Relaxed point defects in Er3As5O12 (P1)

Each is one defect in a periodic cell, named by the atoms that it adds and removes. Nearby atoms may have rearranged, and its site needn't be the most stable one. Unless it was free, the lattice is the bulk crystal's, which may come from another functional.

N in place of one O atom (As20Er12NO47, charge -1), loosely relaxed in r2SCAN:
80
Lattice="-6.0098 -8.5506 0.0041 -6.0389 4.2324 -7.4221 6.0743 -4.3124 -7.4153" pbc="T T T"
O -2.319 -3.531 -13.534
Er -1.579 -5.586 -12.921
As -4.268 -9.532 -12.531
As -7.474 -7.248 -12.481
O -3.919 -5.651 -12.53
As -1.486 -2.222 -11.331
O -4.004 -8.153 -11.245
O -6.279 -6.46 -11.197
Er 1.397 -4.246 -11.237
O -0.909 -3.906 -11.158
O 1.236 -2.05 -11.224
O -2.269 0.492 -11.151
N -3.286 -2.274 -11.144
As -4.418 -6.309 -10.999
O -5.403 -3.83 -11.024
O -1.739 -6.544 -10.935
As -4.385 -2.99 -9.81
O -8.628 -5.633 -9.693
O 0.522 -5.628 -9.708
O -5.313 -1.444 -9.695
O -2.327 -10.018 -9.634
O -0.886 -1.473 -9.565
As -1.202 -5.831 -9.417
As 3.99 -3.201 -9.39
As -4.32 2.705 -9.379
Er -4.473 -9.651 -9.261
Er 1.675 -7.44 -9.215
Er -7.434 -1.289 -9.209
Er -7.449 -7.393 -9.144
O -5.291 -7.653 -8.787
O -0.859 -7.615 -8.789
O -7.148 -3.51 -8.83
O 2.2 -3.448 -8.837
O -3.944 0.932 -8.767
As -1.224 -1.864 -7.77
O 1.253 -8.757 -7.507
O -1.77 -0.205 -7.463
O -3.238 -8.415 -7.422
As -4.459 -6.936 -7.399
O -7.085 -5.96 -7.393
O 2.1 -5.956 -7.421
As -7.906 -4.336 -7.393
O -8.665 -1.728 -7.434
O 0.501 -1.7 -7.423
As -4.411 -0.222 -7.367
O -6.285 0.012 -7.422
As -7.487 1.501 -7.425
As -1.368 -8.707 -7.347
As 1.307 -4.358 -7.339
O -5.341 -7.696 -6.099
O -0.906 -7.728 -5.986
O -7.093 -3.528 -5.974
O 2.098 -3.525 -5.977
O -3.977 0.754 -5.982
Er 1.501 -7.545 -5.619
Er -1.526 1.035 -5.565
Er 1.466 -1.151 -5.471
O 0.445 -5.569 -5.235
As -1.28 -5.229 -5.168
O -5.412 -1.491 -5.219
O -2.335 -9.974 -5.143
O -8.645 -5.622 -5.102
As -4.503 -2.995 -5.137
O -0.889 -1.267 -5.115
As -4.465 -6.388 -3.983
O -0.937 -3.812 -3.957
O -3.27 -2.204 -3.887
O -3.953 -8.068 -3.768
O -6.237 -6.441 -3.826
O -1.738 -6.255 -3.817
Er -7.385 -4.424 -3.787
Er 1.642 -4.354 -3.828
O -5.287 -3.762 -3.765
Er -1.559 -8.442 -3.645
As -1.411 -2.034 -3.634
O -2.477 0.462 -3.56
O 1.22 -2.182 -3.517
O -3.968 -5.692 -2.21
O -2.261 -3.442 -1.404
As -4.324 -6.117 -0.424

N in place of one O atom (As20Er12NO47, charge +1), loosely relaxed in r2SCAN:
80
Lattice="-6.0098 -8.5506 0.0041 -6.0389 4.2324 -7.4221 6.0743 -4.3124 -7.4153" pbc="T T T"
O -2.322 -3.563 -13.577
Er -1.601 -5.57 -12.982
As -4.269 -9.468 -12.556
As -7.396 -7.301 -12.49
O -3.908 -5.649 -12.543
N -3.259 -2.194 -11.28
O 1.204 -2.018 -11.297
O -3.972 -8.148 -11.237
O -6.252 -6.49 -11.207
O -0.84 -3.822 -11.224
Er -4.371 -0.138 -11.241
O -2.227 0.477 -11.168
O -1.753 -6.498 -10.968
As -4.388 -6.316 -11.002
O -5.436 -3.84 -11.012
As -1.652 -2.379 -10.872
O -8.567 -5.604 -9.676
O 0.486 -5.596 -9.721
O -0.886 -1.473 -9.662
O -5.391 -1.45 -9.689
O -2.357 -10.042 -9.635
As -1.221 -5.874 -9.403
As -5.046 -3.173 -9.428
As 3.969 -3.22 -9.382
As -4.277 2.696 -9.397
Er 1.486 -1.171 -9.261
Er -7.446 -7.45 -9.155
Er 1.662 -7.389 -9.228
O -6.836 -3.468 -8.865
O 2.174 -3.474 -8.876
O -5.295 -7.712 -8.784
O -0.893 -7.643 -8.835
O -3.894 0.92 -8.805
O 1.287 -8.753 -7.536
O -8.61 -1.761 -7.519
O -6.274 0.096 -7.472
As -1.369 -8.748 -7.356
O -3.235 -8.479 -7.402
As -4.457 -6.995 -7.4
O 2.064 -5.962 -7.407
O -6.95 -5.948 -7.391
As -7.723 -4.348 -7.353
O 0.484 -1.713 -7.365
As -4.414 -0.188 -7.374
O -1.746 -0.174 -7.383
As -7.482 1.57 -7.385
As 1.273 -4.37 -7.323
As -1.242 -1.832 -7.089
O -5.336 -7.732 -6.079
O -0.909 -7.732 -6.015
O -6.885 -3.527 -5.985
O 2.085 -3.538 -5.973
O -3.961 0.794 -6.001
Er 1.53 -7.551 -5.618
Er -7.514 -7.399 -5.549
Er 1.581 -1.168 -5.485
O -0.949 -1.387 -5.259
O -2.263 -10.02 -5.214
O 0.443 -5.573 -5.215
O -8.619 -5.515 -5.175
As -1.284 -5.294 -5.198
As -4.689 -3.025 -5.216
O -5.452 -1.44 -5.231
As -4.449 -6.373 -4.032
O -1.027 -3.846 -3.919
O -3.293 -2.19 -3.91
Er -4.612 0.069 -3.853
Er -1.592 -8.48 -3.763
O -3.921 -8.061 -3.809
O -6.219 -6.415 -3.836
O -1.742 -6.297 -3.835
O -5.334 -3.733 -3.756
Er -7.412 -4.41 -3.699
As -1.498 -2.087 -3.648
O -2.436 0.48 -3.594
O 1.264 -2.177 -3.542
O -3.927 -5.645 -2.262
Er -1.482 -5.324 -1.886
O -2.245 -3.29 -1.433
As -4.298 -6.103 -0.487

N in place of one O atom (As20Er12NO47, charge +3), loosely relaxed in r2SCAN:
80
Lattice="-6.0098 -8.5506 0.0041 -6.0389 4.2324 -7.4221 6.0743 -4.3124 -7.4153" pbc="T T T"
O -2.422 -3.344 -13.608
Er -1.652 -5.333 -12.967
As -4.236 -9.502 -12.571
O -3.96 -5.569 -12.557
As -7.356 -7.284 -12.482
O -0.772 -3.734 -11.42
O -3.907 -8.129 -11.294
O 1.38 -2.075 -11.294
O -6.234 -6.526 -11.172
O -2.192 0.413 -11.203
Er -1.485 -8.559 -11.149
N -3.285 -2.27 -11.141
Er -4.342 -0.187 -11.097
O -1.815 -6.362 -10.984
As -4.38 -6.298 -11.019
O -5.482 -3.814 -11.001
As -1.635 -2.376 -10.904
O 0.415 -5.514 -9.769
O -0.773 -1.487 -9.756
O -2.258 -10.018 -9.707
O -8.538 -5.678 -9.639
O -5.444 -1.459 -9.621
As -1.272 -5.795 -9.389
As -5.034 -3.177 -9.422
Er 1.566 -1.301 -9.279
As -4.241 2.618 -9.34
Er -7.373 -7.572 -9.215
O -0.973 -7.578 -8.859
O -6.856 -3.499 -8.855
O -5.244 -7.857 -8.768
O 2.211 -3.479 -8.83
O -3.851 0.815 -8.809
O 1.282 -8.627 -7.557
As -7.711 -4.41 -7.451
O -8.63 -1.688 -7.475
As -1.341 -8.731 -7.359
O -3.255 -8.618 -7.364
As -4.412 -7.111 -7.397
O -6.932 -6.006 -7.442
O 1.635 -5.738 -7.415
As 1.585 -4.049 -7.367
O 0.409 -2.434 -7.356
O -1.598 -0.393 -7.431
As -4.461 -0.25 -7.372
O -6.32 0.163 -7.443
As -7.476 1.67 -7.413
As -1.407 -2.058 -6.944
O -5.352 -7.833 -6.087
O -0.933 -7.723 -6.003
O -6.855 -3.53 -6.012
O -3.866 0.719 -6.047
O 2.224 -3.492 -5.909
Er -7.549 -7.433 -5.7
Er 1.413 -7.467 -5.586
As -5.058 -3.138 -5.47
Er 1.585 -1.177 -5.386
O -8.568 -5.494 -5.263
O -5.515 -1.441 -5.311
O -0.926 -1.515 -5.246
O -2.262 -10.016 -5.146
O 0.403 -5.465 -5.097
As -1.317 -5.177 -5.094
As -4.403 -6.394 -3.905
Er -4.508 -0.012 -3.9
O -1.837 -6.279 -3.81
O -1.124 -3.838 -3.754
O -5.428 -3.739 -3.845
Er -1.6 -8.477 -3.712
O -3.943 -8.09 -3.723
O -6.277 -6.47 -3.701
O -3.282 -2.067 -3.749
O -2.304 0.513 -3.695
O 1.29 -2.219 -3.501
As -1.543 -2.047 -3.502
As -7.436 -7.236 -2.394
O -3.981 -5.636 -2.226
Er -4.495 -3.023 -1.952
Er -1.527 -5.27 -1.862
O -2.319 -3.195 -1.404
As -4.33 -6.005 -0.37

N in place of one O atom (As20Er12NO47, atomic moments summing to 0.7 μB), loosely relaxed in r2SCAN:
80
Lattice="-6.0098 -8.5506 0.0041 -6.0389 4.2324 -7.4221 6.0743 -4.3124 -7.4153" pbc="T T T"
O -2.324 -3.477 -13.569
Er -1.655 -5.467 -12.909
As -4.269 -9.521 -12.531
As -7.382 -7.256 -12.483
O -3.936 -5.659 -12.544
O 1.228 -2.088 -11.278
O -4.022 -8.168 -11.219
O -6.253 -6.469 -11.174
O -0.883 -3.859 -11.214
N -3.266 -2.255 -11.178
O -2.216 0.457 -11.196
O -5.365 -3.796 -11.057
As -1.491 -2.226 -11.141
O -1.793 -6.514 -10.951
As -4.396 -6.319 -10.991
As -4.394 -2.969 -9.817
O 0.462 -5.65 -9.737
O -8.564 -5.639 -9.658
O -0.905 -1.479 -9.669
O -5.29 -1.419 -9.726
O -2.417 -10.06 -9.566
As -1.24 -5.88 -9.39
As 3.931 -3.24 -9.361
As -4.276 2.694 -9.401
Er 1.396 -1.217 -9.25
Er -7.408 -1.22 -9.237
Er -7.447 -7.501 -9.145
O -7.031 -3.504 -8.85
O 2.131 -3.505 -8.882
O -5.29 -7.727 -8.759
O -0.95 -7.668 -8.835
O -3.884 0.924 -8.785
O 1.288 -8.727 -7.574
O 2.065 -5.966 -7.456
As -7.796 -4.363 -7.488
O -8.619 -1.727 -7.454
O -6.263 0.089 -7.465
As -4.453 -6.977 -7.394
O -6.999 -5.961 -7.418
As -4.405 -0.198 -7.37
O -1.75 -0.179 -7.353
As -7.472 1.566 -7.439
As -1.381 -8.743 -7.331
O -3.246 -8.468 -7.331
As 1.274 -4.378 -7.342
O 0.469 -1.713 -7.316
As -1.257 -1.837 -7.023
O -5.339 -7.692 -6.061
O -0.88 -7.732 -6.013
O -6.905 -3.522 -5.978
O 2.125 -3.537 -6.012
O -3.961 0.775 -5.986
Er 1.487 -7.506 -5.698
Er -4.405 -9.666 -5.464
Er -7.518 -7.392 -5.523
As -5.097 -3.19 -5.484
O 0.436 -5.54 -5.251
O -5.513 -1.482 -5.293
As -1.294 -5.213 -5.153
O -0.95 -1.341 -5.202
O -2.251 -9.982 -5.149
O -8.617 -5.529 -5.11
As -4.453 -6.373 -3.988
Er 1.669 -4.334 -3.88
O -0.956 -3.821 -3.907
Er -4.622 -0.034 -3.877
O -3.911 -8.055 -3.76
O -6.23 -6.422 -3.776
O -1.712 -6.271 -3.816
O -5.405 -3.76 -3.84
O -3.234 -2.148 -3.76
Er -1.505 -8.447 -3.649
Er -7.474 -4.438 -3.598
O 1.306 -2.173 -3.556
As -1.495 -2.06 -3.559
O -2.449 0.49 -3.578
O -3.92 -5.641 -2.252
Er -4.363 -3.112 -1.944
O -2.223 -3.381 -1.43
As -4.291 -6.08 -0.468

N in place of one O atom (As20Er12NO47, charge +2, atomic moments summing to 0.7 μB), loosely relaxed in r2SCAN:
80
Lattice="-6.0098 -8.5506 0.0041 -6.0389 4.2324 -7.4221 6.0743 -4.3124 -7.4153" pbc="T T T"
O -2.353 -3.443 -13.581
Er -1.616 -5.403 -12.949
O -3.931 -5.606 -12.558
As -4.253 -9.517 -12.541
As -7.389 -7.301 -12.523
O -3.916 -8.125 -11.284
O -0.796 -3.783 -11.296
O 1.327 -2.063 -11.255
O -6.248 -6.524 -11.226
N -3.283 -2.254 -11.197
Er -4.373 -0.163 -11.203
O -2.22 0.424 -11.228
Er -1.484 -8.583 -11.099
As -4.395 -6.313 -11.023
O -5.474 -3.83 -11.017
O -1.8 -6.392 -10.946
As -1.65 -2.385 -10.881
O -2.289 -10.036 -9.658
O -8.542 -5.642 -9.666
O 0.438 -5.589 -9.685
O -5.411 -1.454 -9.676
O -0.835 -1.471 -9.715
As -5.007 -3.167 -9.458
As -4.26 2.662 -9.4
As -1.261 -5.841 -9.345
Er -7.407 -7.523 -9.225
Er 1.53 -1.297 -9.203
O -6.833 -3.471 -8.859
O -5.27 -7.796 -8.773
O -0.976 -7.626 -8.834
O 2.062 -3.531 -8.828
O -3.888 0.877 -8.823
O 1.289 -8.71 -7.552
O -8.596 -1.726 -7.477
O -3.261 -8.553 -7.358
As -4.446 -7.042 -7.403
O -6.925 -5.96 -7.439
O 2.005 -5.965 -7.438
As -7.694 -4.374 -7.448
As 1.448 -4.324 -7.404
As -4.427 -0.199 -7.367
O -1.749 -0.219 -7.428
O -6.291 0.125 -7.447
As -7.471 1.615 -7.414
As -1.377 -8.761 -7.348
O 0.436 -1.818 -7.326
As -1.297 -1.881 -7.034
O -5.355 -7.727 -6.055
O -0.916 -7.766 -5.999
O -6.846 -3.508 -5.992
O 2.103 -3.538 -5.999
O -3.927 0.78 -6.008
Er -7.569 -7.41 -5.669
Er 1.472 -7.521 -5.619
Er 1.549 -1.172 -5.476
As -5.029 -3.132 -5.418
O -2.286 -10.032 -5.2
O -8.578 -5.488 -5.219
O 0.414 -5.543 -5.189
O -5.493 -1.444 -5.238
O -0.989 -1.39 -5.235
As -1.302 -5.199 -5.148
As -4.421 -6.404 -3.898
Er -1.598 -8.481 -3.772
O -1.818 -6.275 -3.84
O -5.426 -3.766 -3.815
O -1.043 -3.833 -3.848
Er -4.526 -0.001 -3.808
O -3.936 -8.084 -3.727
O -3.271 -2.102 -3.739
O -2.334 0.519 -3.655
O -6.288 -6.481 -3.628
O 1.299 -2.202 -3.554
As -1.522 -2.039 -3.55
As -7.48 -7.255 -2.334
O -3.947 -5.669 -2.217
Er -1.485 -5.312 -1.873
Er -4.427 -3.083 -1.914
O -2.265 -3.288 -1.417
As -4.294 -6.07 -0.376
